Relaxed structures: Fddd TiGe2(001) on Im-3m W(111)

3 cells of TiGe2(001) on 4 of W(111), with [310] along [10-1]; the film is strained by +4.0% and +2.9% in the plane and −1.5% along its normal. The learned potential PET-MAD placed the film on the substrate, for up to three pairs of terminations. DFT then relaxed up to 6 Å on each side of the interface, with the rest of the substrate held and the rest of the film rigid, and the same atoms of each slab alone.

The interface (36 Ge, 18 Ti and 52 W atoms), relaxed in r2SCAN+rVV10:
106
Lattice="8.9346 0 0 -4.4673 7.7376 0 0 0 38.4" pbc="T T F"
W -2.229 3.865 7.572
W 2.238 3.865 7.572
W -4.463 7.734 7.572
W 0.005 7.734 7.572
W 2.24 1.286 8.303
W 6.708 1.286 8.303
W 0.007 5.154 8.303
W 4.474 5.154 8.303
W 0.004 2.573 9.09
W 4.471 2.573 9.09
W -2.229 6.442 9.09
W 2.238 6.442 9.09
W -2.23 3.867 10.06
W 2.238 3.867 10.06
W -4.463 7.735 10.06
W 0.004 7.735 10.06
W 2.237 1.288 10.976
W 6.704 1.288 10.976
W 0.003 5.157 10.976
W 4.47 5.157 10.976
W 0.002 2.579 11.886
W 4.469 2.579 11.886
W -2.232 6.447 11.886
W 2.235 6.447 11.886
W 0 0 12.809
W 4.467 0 12.809
W -2.234 3.869 12.809
W 2.234 3.869 12.809
W 2.233 1.288 13.743
W 6.705 1.289 13.718
W 0.002 5.16 13.737
W 4.469 5.161 13.721
W 0.005 2.575 14.631
W -2.237 6.455 14.635
W 2.243 6.452 14.623
W 4.465 2.577 14.652
W 4.462 0.006 15.53
W -2.231 3.873 15.518
W 2.234 3.862 15.531
W 0.011 0.008 15.562
W 6.696 1.302 16.403
W 4.474 5.139 16.413
W 0.023 5.163 16.432
W 2.242 1.294 16.489
W 2.227 6.442 17.346
W 0.024 2.554 17.393
W 4.48 2.589 17.444
W -2.247 6.484 17.398
W -2.186 3.9 18.095
W 2.201 3.9 18.182
W 0.017 7.684 18.161
W 4.452 7.73 18.26
Ge 6.886 1.308 19.09
Ge 4.581 5.327 19.121
Ti 2.024 1.149 19.567
Ge 0.151 3.675 19.835
Ge -1.171 6.027 19.837
Ti 1.684 6.118 20.076
Ge 4.653 1.083 20.351
Ge 3.233 3.498 20.382
Ti 6.074 3.492 20.477
Ge 0.908 2.265 22.022
Ge -2.053 7.405 22.02
Ti 3.993 7.44 22.143
Ti -0.469 4.89 22.223
Ge 2.516 4.988 22.307
Ge 1.032 7.398 22.296
Ge 7.069 2.25 22.381
Ti 4.074 2.361 22.419
Ge 5.452 4.999 22.369
Ti -0.383 2.331 24.436
Ge 2.447 2.266 24.386
Ge -1.938 4.922 24.415
Ge 0.99 4.876 24.405
Ge -3.433 7.534 24.353
Ti -0.519 7.47 24.394
Ge 2.599 7.499 24.401
Ge 5.51 2.307 24.486
Ti 3.981 4.893 24.475
Ge 3.21 0.96 26.591
Ti 6.238 1.031 26.559
Ge 0.336 1.098 26.59
Ge -1.257 3.539 26.591
Ti 1.771 3.61 26.559
Ge 4.804 3.677 26.59
Ge 3.21 6.118 26.591
Ti -2.696 6.189 26.559
Ge 0.336 6.256 26.59
Ge 7.677 0.952 28.675
Ge 4.807 1.113 28.678
Ge 3.21 3.531 28.675
Ge 0.34 3.692 28.678
Ge -1.257 6.11 28.675
Ge 4.807 6.271 28.678
Ti 1.774 1.032 28.783
Ti 6.242 3.611 28.783
Ti 1.774 6.19 28.783
Ti 4.007 2.319 30.735
Ti -0.46 4.898 30.735
Ti 4.007 7.477 30.735
Ge 7.1 2.146 30.89
Ge 0.925 2.509 30.896
Ge 2.633 4.725 30.89
Ge 5.392 5.088 30.896
Ge -1.835 7.304 30.89
Ge 0.925 7.667 30.896

The strained slab of Fddd TiGe2(001) alone (36 Ge and 18 Ti atoms), relaxed in r2SCAN+rVV10:
54
Lattice="8.9346 0 0 -4.4673 7.7376 0 0 0 25.6" pbc="T T F"
Ge 8.286 0.175 7.064
Ge 4.69 5.641 7.34
Ge -0.675 7.149 7.504
Ti 1.664 1.109 7.747
Ge 0.16 3.526 7.677
Ge 2.96 3.659 7.713
Ge 5.871 1.155 7.773
Ti 6.362 3.679 7.793
Ti 1.879 6.176 7.838
Ge 0.96 2.334 9.836
Ti 4.004 2.299 9.797
Ge 5.524 4.996 9.801
Ti -0.417 5.07 9.801
Ti 4.054 7.434 9.778
Ge -1.964 7.469 9.772
Ge 7.079 2.485 9.874
Ge 2.624 4.936 9.912
Ge 1.016 7.452 9.901
Ti -0.45 2.332 12.02
Ge 2.564 2.367 11.966
Ge 5.489 2.351 11.965
Ge -1.912 4.944 11.982
Ge 1.023 4.902 11.978
Ti 4.076 4.952 12.033
Ge -3.447 7.529 11.988
Ti -0.469 7.53 11.996
Ge 2.601 7.542 11.994
Ti 6.26 1.071 14.13
Ti 1.792 3.65 14.13
Ti -2.675 6.229 14.13
Ge 3.231 1 14.162
Ge 0.358 1.138 14.161
Ge -1.236 3.579 14.162
Ge 4.825 3.718 14.161
Ge 3.231 6.159 14.162
Ge 0.358 6.297 14.161
Ge 7.699 0.992 16.246
Ge 4.828 1.153 16.248
Ge 3.232 3.571 16.246
Ge 0.361 3.732 16.248
Ge -1.236 6.15 16.246
Ge 4.828 6.311 16.248
Ti 1.796 1.072 16.354
Ti 6.263 3.651 16.354
Ti 1.796 6.231 16.354
Ti 4.029 2.359 18.306
Ti -0.439 4.938 18.306
Ti 4.029 7.518 18.306
Ge 7.121 2.186 18.46
Ge 0.946 2.549 18.466
Ge 2.654 4.765 18.46
Ge 5.413 5.128 18.466
Ge -1.813 7.344 18.46
Ge 0.946 7.707 18.466
